Relaxed structures from a DFT study of these cases:
- the reaction SiMe3(NMe2) → SiMe3* + NMe2* (with further changes of bonds; SiMe3(NMe2) = (dimethylamino)trimethylsilane) on amorphous HfO2 with 6.7 OH per nm²
- the reaction O-H* + SiMe3(NMe2) → O-SiMe3* + HNMe2 (SiMe3(NMe2) = (dimethylamino)trimethylsilane) on amorphous HfO2 with 6.7 OH per nm²
- (dimethylamino)trimethylsilane adsorbed on amorphous HfO2 with 6.7 OH per nm²

They can include metastable forms and reference structures, such as a clean host or a free molecule. Learned potentials proposed many of the starting structures, and made any amorphous part.

A slab (C3H22Hf28O63Si), relaxed in r2SCAN+rVV10 with the first 49 atoms held:
117
Lattice="11.0452 0 0 -0.3012 10.8186 0 0 0 32.5" pbc="T T F"
H 3.936 6.808 6
O 4.147 7.473 6.655
H 0.503 1.544 7.021
H 2.618 3.776 7.005
O 1.034 0.885 7.479
O 1.971 3.436 7.627
H 6.892 8.544 7.691
O 1.544 9.102 7.869
O 9.528 8.735 8.066
Hf 3.057 7.979 8.209
H 4.377 10.627 8.22
O 2.018 6.307 8.3
O 4.565 9.685 8.312
O 6.901 8.257 8.61
Hf -0.088 9.996 8.559
O 10.165 4.413 8.75
Hf 2.333 1.742 8.914
O 4.261 1.958 8.916
Hf 1.026 4.792 8.981
H 6.879 6.044 8.958
O 9.872 0.572 9.287
O 6.962 5.309 9.578
O 7.571 2.533 9.751
Hf 8.725 8.243 9.782
O 1.72 0.124 9.932
Hf 5.617 9.168 10.042
O 1.548 3.061 10.13
Hf 8.717 4.309 10.109
O 3.958 7.954 10.117
Hf 5.618 2.347 10.356
O 9.403 6.454 10.389
O 10.53 9.066 10.431
O 5.564 0.263 10.567
Hf 8.797 1.012 10.78
O 7.66 9.826 10.836
O 0.983 5.385 10.872
O 5.046 4.194 10.951
O 6.887 7.56 10.973
O 9.74 2.813 11.216
Hf 6.206 5.764 11.69
O 1.466 8.172 11.661
Hf 0.733 10.249 11.7
Hf -0.152 6.857 11.828
Hf 0.517 3.438 11.92
O 7.726 4.499 11.956
O 4.279 2.079 12.061
O 6.846 1.814 12.203
Hf 3.387 7.977 12.179
O 5.192 9.052 12.168
O 9.977 0.178 12.254
O 1.005 1.497 12.364
O 4.189 6.135 12.358
O 10.283 5.046 12.589
O 2.787 10.196 12.554
Hf 5.139 0.301 12.653
Hf 7.39 8.699 12.741
Hf 4.03 3.946 12.834
O 9.407 8.112 12.835
O 2.055 4.046 13.148
O 6.805 6.864 13.435
O 6.728 10.465 13.47
Hf 7.471 3.146 13.576
O 5.803 4.333 13.621
O 0.456 9.916 13.738
O 0.406 6.869 13.917
Hf 10.783 1.068 13.994
O -0.056 3.164 14.209
O 8.862 1.758 14.281
O 3.017 8.121 14.254
O 4.486 0.051 14.547
Hf 10.275 5.158 14.571
O 3.814 2.74 14.75
O 8.301 4.752 14.797
Hf 10.185 8.618 14.776
Hf 2.28 10.115 14.767
H 5.688 5.1 14.893
O 7.857 8.715 14.924
O 6.543 1.903 14.996
Hf 7.864 0.18 15.137
O 1.523 1.223 15.113
Hf 1.891 3.319 15.109
O 3.256 5.218 15.137
Hf 7.508 6.635 15.295
Hf 1.942 6.805 15.377
O 9.576 10.512 15.375
O 9.517 6.846 15.647
O 0.771 5.049 15.818
O 5.809 5.577 15.799
O 0.99 8.629 15.871
Hf 4.872 1.537 16.014
O 3.406 0.034 16.712
O 6.503 0.088 16.735
Hf 4.231 4.826 16.926
H 5.938 10.072 17.134
O 2.413 3.613 17.201
O 4.983 3.046 17.278
O 2.816 6.54 17.279
H 2.748 0.247 17.381
H 1.68 4.194 17.447
O 7.075 7.163 17.405
H 6.333 6.623 17.887
H 2.893 7.162 18.005
H 7.774 7.381 18.027
O 5.192 5.823 18.465
Si 5.123 5.741 20.107
H 3.807 3.649 20.218
H 5.528 3.31 20.25
H 7.591 5.709 20.376
H 2.789 6.551 20.363
H 3.926 7.908 20.358
H 6.965 7.363 20.522
C 4.762 3.991 20.627
C 3.771 6.885 20.712
C 6.774 6.315 20.775
H 4.712 3.894 21.715
H 3.729 6.92 21.803
H 6.812 6.238 21.864

A slab (C3H22Hf28O63Si), relaxed in r2SCAN+rVV10 with the first 49 atoms held:
117
Lattice="11.0452 0 0 -0.3012 10.8186 0 0 0 32.5" pbc="T T F"
H 3.936 6.808 6
O 4.146 7.474 6.655
H 0.503 1.544 7.021
H 2.618 3.776 7.005
O 1.034 0.885 7.479
O 1.971 3.436 7.627
H 6.892 8.544 7.691
O 1.544 9.102 7.87
O 9.528 8.735 8.066
Hf 3.057 7.979 8.209
H 4.377 10.627 8.22
O 2.018 6.307 8.3
O 4.565 9.685 8.312
O 6.901 8.256 8.61
Hf -0.088 9.996 8.558
O 10.165 4.413 8.75
Hf 2.333 1.742 8.914
O 4.261 1.958 8.916
Hf 1.026 4.792 8.981
H 6.879 6.044 8.958
O 9.872 0.572 9.287
O 6.962 5.309 9.578
O 7.57 2.533 9.751
Hf 8.725 8.243 9.782
O 1.72 0.124 9.932
Hf 5.617 9.168 10.042
O 1.548 3.061 10.13
Hf 8.717 4.309 10.109
O 3.958 7.954 10.117
Hf 5.618 2.347 10.356
O 9.403 6.454 10.39
O 10.53 9.066 10.431
O 5.564 0.263 10.567
Hf 8.797 1.012 10.78
O 7.66 9.826 10.836
O 0.983 5.385 10.872
O 5.046 4.194 10.951
O 6.887 7.56 10.973
O 9.74 2.813 11.216
Hf 6.206 5.764 11.69
O 1.466 8.172 11.661
Hf 0.732 10.249 11.7
Hf -0.152 6.857 11.828
Hf 0.517 3.438 11.92
O 7.726 4.499 11.956
O 4.279 2.08 12.061
O 6.846 1.814 12.203
Hf 3.387 7.977 12.179
O 5.192 9.052 12.168
O 9.977 0.177 12.253
O 1.003 1.497 12.363
O 4.189 6.135 12.357
O 10.286 5.047 12.594
O 2.786 10.196 12.552
Hf 5.138 0.301 12.651
Hf 7.392 8.704 12.739
Hf 4.029 3.947 12.834
O 9.408 8.111 12.831
O 2.055 4.043 13.147
O 6.801 6.868 13.437
O 6.726 10.468 13.468
Hf 7.477 3.146 13.576
O 5.805 4.329 13.614
O 0.455 9.915 13.739
O 0.404 6.872 13.924
Hf 10.786 1.068 13.996
O -0.056 3.166 14.216
O 8.865 1.756 14.277
O 3.015 8.121 14.252
O 4.485 0.052 14.544
Hf 10.272 5.161 14.577
O 3.819 2.746 14.757
O 8.299 4.753 14.793
Hf 10.184 8.616 14.776
Hf 2.278 10.113 14.768
H 5.711 5.057 14.885
O 7.864 8.723 14.914
O 6.549 1.907 15.006
Hf 7.867 0.179 15.135
O 1.528 1.224 15.109
Hf 1.89 3.323 15.111
O 3.255 5.219 15.133
Hf 7.493 6.642 15.292
Hf 1.948 6.806 15.384
O 9.58 10.514 15.378
O 9.502 6.848 15.65
O 0.772 5.056 15.824
O 5.826 5.534 15.794
O 0.991 8.628 15.874
Hf 4.872 1.529 16.01
O 3.407 0.026 16.708
O 6.494 0.067 16.725
Hf 4.238 4.812 16.921
H 5.902 10.039 17.078
O 2.417 3.6 17.195
O 4.986 3.028 17.29
O 2.885 6.554 17.268
O 6.88 7.332 17.309
H 2.753 0.229 17.384
H 1.683 4.164 17.473
H 6.205 6.723 17.825
H 7.489 7.74 17.929
H 2.93 7.141 18.024
H 7.369 3.477 18.194
H 8.319 4.946 18.465
O 5.27 5.738 18.466
C 7.665 4.211 18.946
H 8.258 3.704 19.712
Si 6.145 5.013 19.678
H 4.743 3.002 19.88
H 7.315 7.112 20.383
C 5.081 3.775 20.572
C 6.667 6.37 20.859
H 4.203 4.253 21.013
H 5.801 6.899 21.262
H 5.635 3.292 21.38
H 7.227 5.959 21.704

A slab (H14Hf28O63), relaxed in r2SCAN+rVV10 with the first 49 atoms held:
105
Lattice="11.0452 0 0 -0.3012 10.8186 0 0 0 32.5" pbc="T T F"
H 3.936 6.808 6
O 4.147 7.473 6.655
H 0.503 1.544 7.021
H 2.618 3.776 7.005
O 1.034 0.885 7.479
O 1.971 3.436 7.627
H 6.892 8.544 7.691
O 1.544 9.102 7.869
O 9.528 8.735 8.066
Hf 3.057 7.979 8.209
H 4.377 10.627 8.22
O 2.018 6.307 8.3
O 4.565 9.685 8.312
O 6.901 8.257 8.61
Hf -0.088 9.996 8.559
O 10.165 4.413 8.75
Hf 2.333 1.742 8.914
O 4.261 1.958 8.916
Hf 1.026 4.792 8.981
H 6.879 6.044 8.958
O 9.872 0.572 9.287
O 6.962 5.309 9.578
O 7.571 2.533 9.751
Hf 8.725 8.243 9.782
O 1.72 0.124 9.932
Hf 5.617 9.168 10.042
O 1.548 3.061 10.13
Hf 8.717 4.309 10.109
O 3.958 7.954 10.117
Hf 5.618 2.347 10.356
O 9.403 6.454 10.389
O 10.53 9.066 10.431
O 5.564 0.263 10.567
Hf 8.797 1.012 10.78
O 7.66 9.826 10.836
O 0.983 5.385 10.872
O 5.046 4.194 10.951
O 6.887 7.56 10.973
O 9.74 2.813 11.216
Hf 6.206 5.764 11.69
O 1.466 8.172 11.661
Hf 0.733 10.249 11.7
Hf -0.152 6.857 11.828
Hf 0.517 3.438 11.92
O 7.726 4.499 11.956
O 4.279 2.079 12.061
O 6.846 1.814 12.203
Hf 3.387 7.977 12.179
O 5.192 9.052 12.168
O 9.961 0.184 12.261
O 0.99 1.492 12.363
O 4.196 6.142 12.352
Hf 5.14 0.307 12.635
O 10.293 5.048 12.595
O 2.779 10.193 12.56
Hf 7.388 8.702 12.745
O 9.398 8.123 12.82
Hf 4.071 3.982 12.87
O 2.078 4.013 13.15
O 6.823 6.837 13.399
O 6.714 10.47 13.47
Hf 7.449 3.149 13.572
O 5.829 4.355 13.677
O 0.431 9.915 13.737
O 0.378 6.879 13.926
Hf 10.772 1.069 14.001
O -0.052 3.164 14.221
O 8.845 1.742 14.307
O 3.047 8.13 14.263
O 4.48 0.038 14.548
Hf 10.274 5.153 14.578
O 3.869 2.77 14.783
O 8.327 4.676 14.763
Hf 10.128 8.586 14.775
Hf 2.234 10.09 14.765
O 7.824 8.697 14.921
O 6.521 1.889 15.025
O 3.326 5.292 15.038
Hf 7.855 0.153 15.147
O 1.54 1.238 15.107
Hf 1.913 3.348 15.112
Hf 7.381 6.523 15.257
Hf 1.938 6.801 15.372
O 9.564 10.495 15.377
H 4.872 7.561 15.482
O 9.415 6.816 15.615
O 0.809 5.042 15.81
O 0.974 8.628 15.846
Hf 4.814 1.47 15.95
O 5.449 6.972 15.99
H 7.111 4.266 16.533
O 6.649 5.096 16.687
O 3.084 10.803 16.704
O 6.479 0.09 16.751
Hf 4.474 5.086 16.773
O 2.752 3.607 17.05
O 2.929 6.628 17.154
H 5.931 10.082 17.179
H 2.74 0.146 17.399
O 5.191 3.023 17.351
H 2.173 3.93 17.747
H 6.025 3.022 17.827
H 2.988 6.977 18.046
O 4.491 5.531 18.72
H 5.159 5.125 19.276

A slab (C5H29Hf28NO63Si), relaxed in r2SCAN+rVV10 with the first 49 atoms held:
127
Lattice="11.0452 0 0 -0.3012 10.8186 0 0 0 32.5" pbc="T T F"
H 3.936 6.808 6
O 4.146 7.474 6.655
H 0.503 1.544 7.021
H 2.618 3.776 7.005
O 1.034 0.885 7.479
O 1.971 3.436 7.627
H 6.892 8.544 7.691
O 1.544 9.102 7.87
O 9.528 8.735 8.066
Hf 3.057 7.979 8.209
H 4.377 10.627 8.22
O 2.018 6.307 8.3
O 4.565 9.685 8.312
O 6.901 8.256 8.61
Hf -0.088 9.996 8.558
O 10.165 4.413 8.75
Hf 2.333 1.742 8.914
O 4.261 1.958 8.916
Hf 1.026 4.792 8.981
H 6.879 6.044 8.958
O 9.872 0.572 9.287
O 6.962 5.309 9.578
O 7.57 2.533 9.751
Hf 8.725 8.243 9.782
O 1.72 0.124 9.932
Hf 5.617 9.168 10.042
O 1.548 3.061 10.13
Hf 8.717 4.309 10.109
O 3.958 7.954 10.117
Hf 5.618 2.347 10.356
O 9.403 6.454 10.39
O 10.53 9.066 10.431
O 5.564 0.263 10.567
Hf 8.797 1.012 10.78
O 7.66 9.826 10.836
O 0.983 5.385 10.872
O 5.046 4.194 10.951
O 6.887 7.56 10.973
O 9.74 2.813 11.216
Hf 6.206 5.764 11.69
O 1.466 8.172 11.661
Hf 0.732 10.249 11.7
Hf -0.152 6.857 11.828
Hf 0.517 3.438 11.92
O 7.726 4.499 11.956
O 4.279 2.08 12.061
O 6.846 1.814 12.203
Hf 3.387 7.977 12.179
O 5.192 9.052 12.168
O 9.931 0.168 12.279
O 0.968 1.47 12.338
O 4.172 6.121 12.325
O 10.285 5.037 12.579
O 2.778 10.172 12.554
Hf 5.187 0.315 12.652
Hf 4.029 4.001 12.763
O 9.415 8.095 12.803
Hf 7.386 8.675 12.768
O 2.092 3.857 13.15
O 6.807 6.849 13.505
O 6.7 10.436 13.502
Hf 7.444 3.153 13.6
O 5.761 4.334 13.606
O 0.435 9.894 13.729
O 0.399 6.847 13.908
Hf 10.758 1.063 13.985
O -0.074 3.156 14.197
O 8.856 1.798 14.303
O 3.013 8.091 14.25
O 4.426 0.084 14.527
Hf 10.226 5.141 14.557
Hf 10.153 8.607 14.748
Hf 2.242 10.073 14.749
O 8.264 4.74 14.811
H 5.624 5.2 14.848
O 6.452 1.897 14.902
O 7.936 8.716 14.878
O 3.175 5.181 14.995
O 1.546 1.209 15.068
Hf 1.856 3.284 15.139
Hf 7.879 0.202 15.156
O 3.89 2.848 15.315
Hf 1.916 6.779 15.357
O 9.608 10.522 15.388
Hf 7.483 6.655 15.453
O 9.512 6.83 15.643
O 0.733 5.019 15.806
O 5.708 5.589 15.789
O 0.978 8.59 15.869
Hf 5.009 1.205 16.105
H 9.473 3.073 16.624
O 6.593 0.051 16.665
Hf 4.161 4.542 16.72
H 6.572 9.013 16.706
O 3.082 10.657 16.704
O 2.307 3.571 17.246
O 2.936 6.367 17.195
N 6.835 8.171 17.233
H 8.837 8.873 17.344
H 2.448 10.779 17.415
H 8.09 2.428 17.498
O 5.086 2.74 17.534
C 9.041 2.961 17.621
H 1.635 4.185 17.563
O 7.665 5.532 17.603
H 4.843 7.637 17.652
H 10.71 5.918 17.786
H 6.726 5.368 17.894
C 8.02 8.596 18.008
H 2.744 6.733 18.061
H 9.71 2.326 18.209
C 5.713 8.031 18.173
H 5.438 2.923 18.409
Si 8.739 4.584 18.485
O 5.096 5.047 18.502
H 8.346 7.771 18.64
H 5.469 9.013 18.591
H 7.773 9.465 18.625
C 10.31 5.551 18.732
H 4.862 5.849 18.968
H 6.008 7.368 18.987
H 0.017 4.908 19.201
H 10.149 6.403 19.395
H 7.009 3.714 20.058
C 7.95 4.26 20.145
H 7.735 5.195 20.668
H 8.624 3.674 20.776
